Relaxed surfaces of Dy2Ni3B6 (Cmmm)

Miller indices refer to the conventional cell with roughly a = 7.7 Å, b = 8.6 Å, c = 3.5 Å. A slab's termination, or an adsorbate's site, needn't be the most stable one. Unless it was free, the lattice is the bulk crystal's, which may come from another functional.

A (221) slab with C added as an adsorbate (24 B, 1 C, 8 Dy and 12 Ni atoms), relaxed in RPBE with the first 22 atoms held:
45
Lattice="5.8399 0 0 0.663 9.1028 0 0 0 23.0683" pbc="T T F"
B 4.231 2.735 6.607
B 5.833 2.765 6.578
B 1.808 7.268 6.727
Dy 5.026 0.146 6.786
Ni 5.054 4.653 6.915
Dy 2.107 4.452 6.974
Ni 3.771 6.83 7.03
Ni 2.672 9.048 7.109
B 1.246 1.921 7.344
B 6.157 6.567 7.257
B 2.987 1.91 7.376
B 5.927 5.486 8.636
B 1.027 0.847 8.746
B 4.149 5.465 8.673
Ni 5.11 7.426 9.044
Ni 3.281 0.516 9.154
Ni 2.053 2.693 9.226
Dy 5.031 2.854 9.163
Dy 2.13 7.21 9.334
B 5.445 0.183 9.545
B 1.239 4.619 9.658
B 2.996 4.622 9.687
B 4.192 8.182 10.873
B 5.945 8.181 10.908
B 1.028 3.542 11.055
Ni 4.442 0.99 11.337
Dy 5.067 5.59 11.317
Dy 1.464 0.861 11.398
Ni 3.19 3.168 11.383
Ni 2.068 5.379 11.496
B 5.43 2.854 11.825
B 3.054 7.327 11.89
B 1.286 7.353 11.877
B 3.492 1.739 13.143
B 5.251 1.748 13.198
B 1.264 6.358 13.304
Ni 4.299 3.606 13.473
Ni 3.294 5.954 13.558
Ni 2.199 8.216 13.612
Dy 5.103 8.333 13.616
Dy 1.359 3.576 13.802
B 0.669 0.953 13.987
B 2.27 0.987 13.986
C 5.981 5.891 14.146
B 4.824 5.141 14.529

A (221) slab with C added as an adsorbate (24 B, 1 C, 8 Dy and 12 Ni atoms), relaxed in RPBE with the first 22 atoms held:
45
Lattice="5.8399 0 0 0.663 9.1028 0 0 0 23.0683" pbc="T T F"
B 4.231 2.735 6.607
B 5.833 2.765 6.578
B 1.808 7.268 6.727
Dy 5.026 0.146 6.786
Ni 5.054 4.653 6.915
Dy 2.107 4.452 6.974
Ni 3.771 6.83 7.03
Ni 2.672 9.048 7.109
B 1.246 1.921 7.344
B 6.157 6.567 7.257
B 2.987 1.91 7.376
B 5.927 5.486 8.636
B 1.027 0.847 8.746
B 4.149 5.465 8.673
Ni 5.11 7.426 9.044
Ni 3.281 0.516 9.154
Ni 2.053 2.693 9.226
Dy 5.031 2.854 9.163
Dy 2.13 7.21 9.334
B 5.445 0.183 9.545
B 1.239 4.619 9.658
B 2.996 4.622 9.687
B 4.167 8.18 10.882
B 5.924 8.183 10.907
B 1.06 3.53 11.051
Ni 4.447 1.003 11.333
Dy 5.045 5.593 11.259
Dy 1.468 0.848 11.397
Ni 3.224 3.182 11.41
Ni 2.05 5.381 11.512
B 5.471 2.845 11.819
B 1.24 7.325 11.916
B 3.016 7.332 11.882
B 3.52 1.778 13.178
B 5.27 1.755 13.203
B 1.101 6.26 13.303
Ni 4.444 3.663 13.505
Ni 3.221 5.964 13.598
Ni 2.132 8.179 13.632
Dy 5.059 8.372 13.586
Dy 1.5 3.504 13.798
B 0.677 0.936 13.985
B 2.281 0.952 13.963
B 5.573 5.633 14.022
C 4.403 5.104 14.71

A (221) slab with O added as an adsorbate (24 B, 8 Dy, 12 Ni and 1 O atoms), relaxed in RPBE with the first 22 atoms held:
45
Lattice="5.8399 0 0 0.663 9.1028 0 0 0 23.0683" pbc="T T F"
B 4.231 2.735 6.607
B 5.833 2.765 6.578
B 1.808 7.268 6.727
Dy 5.026 0.146 6.786
Ni 5.054 4.653 6.915
Dy 2.107 4.452 6.974
Ni 3.771 6.83 7.03
Ni 2.672 9.048 7.109
B 1.246 1.921 7.344
B 6.157 6.567 7.257
B 2.987 1.91 7.376
B 5.927 5.486 8.636
B 1.027 0.847 8.746
B 4.149 5.465 8.673
Ni 5.11 7.426 9.044
Ni 3.281 0.516 9.154
Ni 2.053 2.693 9.226
Dy 5.031 2.854 9.163
Dy 2.13 7.21 9.334
B 5.445 0.183 9.545
B 1.239 4.619 9.658
B 2.996 4.622 9.687
B 4.162 8.193 10.867
B 5.918 8.178 10.924
B 1.054 3.525 11.032
Dy 5.042 5.587 11.23
Ni 4.447 1.009 11.336
Dy 1.469 0.85 11.398
Ni 3.216 3.174 11.387
Ni 2.049 5.364 11.541
B 5.476 2.855 11.81
B 3.02 7.335 11.895
B 1.214 7.316 11.961
B 3.538 1.799 13.196
B 5.275 1.776 13.213
Ni 4.44 3.721 13.418
B 1.447 6.318 13.403
Ni 3.465 5.956 13.479
Ni 2.198 8.214 13.633
Dy 5.074 8.378 13.589
Dy 1.463 3.525 13.783
B 0.7 0.953 13.978
B 2.3 0.992 13.978
B 5.172 5.397 14.148
O 0.621 5.735 14.556

A (221) slab with O added as an adsorbate (24 B, 8 Dy, 12 Ni and 1 O atoms), relaxed in RPBE with the first 22 atoms held:
45
Lattice="5.8399 0 0 0.663 9.1028 0 0 0 23.0683" pbc="T T F"
B 4.231 2.735 6.607
B 5.833 2.765 6.578
B 1.808 7.268 6.727
Dy 5.026 0.146 6.786
Ni 5.054 4.653 6.915
Dy 2.107 4.452 6.974
Ni 3.771 6.83 7.03
Ni 2.672 9.048 7.109
B 1.246 1.921 7.344
B 6.157 6.567 7.257
B 2.987 1.91 7.376
B 5.927 5.486 8.636
B 1.027 0.847 8.746
B 4.149 5.465 8.673
Ni 5.11 7.426 9.044
Ni 3.281 0.516 9.154
Ni 2.053 2.693 9.226
Dy 5.031 2.854 9.163
Dy 2.13 7.21 9.334
B 5.445 0.183 9.545
B 1.239 4.619 9.658
B 2.996 4.622 9.687
B 4.167 8.178 10.87
B 5.925 8.185 10.902
B 1.04 3.512 11.033
Ni 4.443 0.993 11.329
Dy 5.039 5.583 11.263
Dy 1.474 0.846 11.396
Ni 3.221 3.193 11.436
Ni 2.047 5.369 11.522
B 5.448 2.836 11.806
B 1.234 7.327 11.924
B 3.02 7.326 11.894
B 5.267 1.733 13.19
B 3.527 1.778 13.167
B 1.108 6.27 13.289
Ni 4.413 3.678 13.496
Ni 3.395 5.979 13.511
Ni 2.145 8.15 13.65
Dy 5.066 8.358 13.578
Dy 1.417 3.513 13.823
B 0.681 0.912 13.962
B 2.282 0.95 13.952
B 5.471 5.576 14.061
O 5.53 4.524 14.945

A (221) slab (24 B, 8 Dy and 12 Ni atoms), relaxed in RPBE with the first 22 atoms held:
44
Lattice="5.8399 0 0 0.663 9.1028 0 0 0 23.0683" pbc="T T F"
B 4.231 2.735 6.607
B 5.833 2.765 6.578
B 1.808 7.268 6.727
Dy 5.026 0.146 6.786
Ni 5.054 4.653 6.915
Dy 2.107 4.452 6.974
Ni 3.771 6.83 7.03
Ni 2.672 9.048 7.109
B 1.246 1.921 7.344
B 6.157 6.567 7.257
B 2.987 1.91 7.376
B 5.927 5.486 8.636
B 1.027 0.847 8.746
B 4.149 5.465 8.673
Ni 5.11 7.426 9.044
Ni 3.281 0.516 9.154
Ni 2.053 2.693 9.226
Dy 5.031 2.854 9.163
Dy 2.13 7.21 9.334
B 5.445 0.183 9.545
B 1.239 4.619 9.658
B 2.996 4.622 9.687
B 4.17 8.179 10.88
B 5.927 8.182 10.911
B 1.058 3.515 11.024
Dy 5.036 5.59 11.233
Ni 4.449 1.005 11.342
Dy 1.472 0.844 11.406
Ni 3.222 3.182 11.415
Ni 2.057 5.376 11.524
B 5.474 2.851 11.823
B 1.24 7.316 11.932
B 3.016 7.334 11.895
B 3.516 1.786 13.191
B 5.258 1.776 13.224
B 1.01 6.233 13.31
Ni 4.496 3.752 13.462
Ni 3.397 5.971 13.537
Dy 5.057 8.347 13.594
Ni 2.112 8.147 13.653
Dy 1.477 3.551 13.783
B 5.358 5.533 13.84
B 0.67 0.932 13.991
B 2.272 0.962 13.963
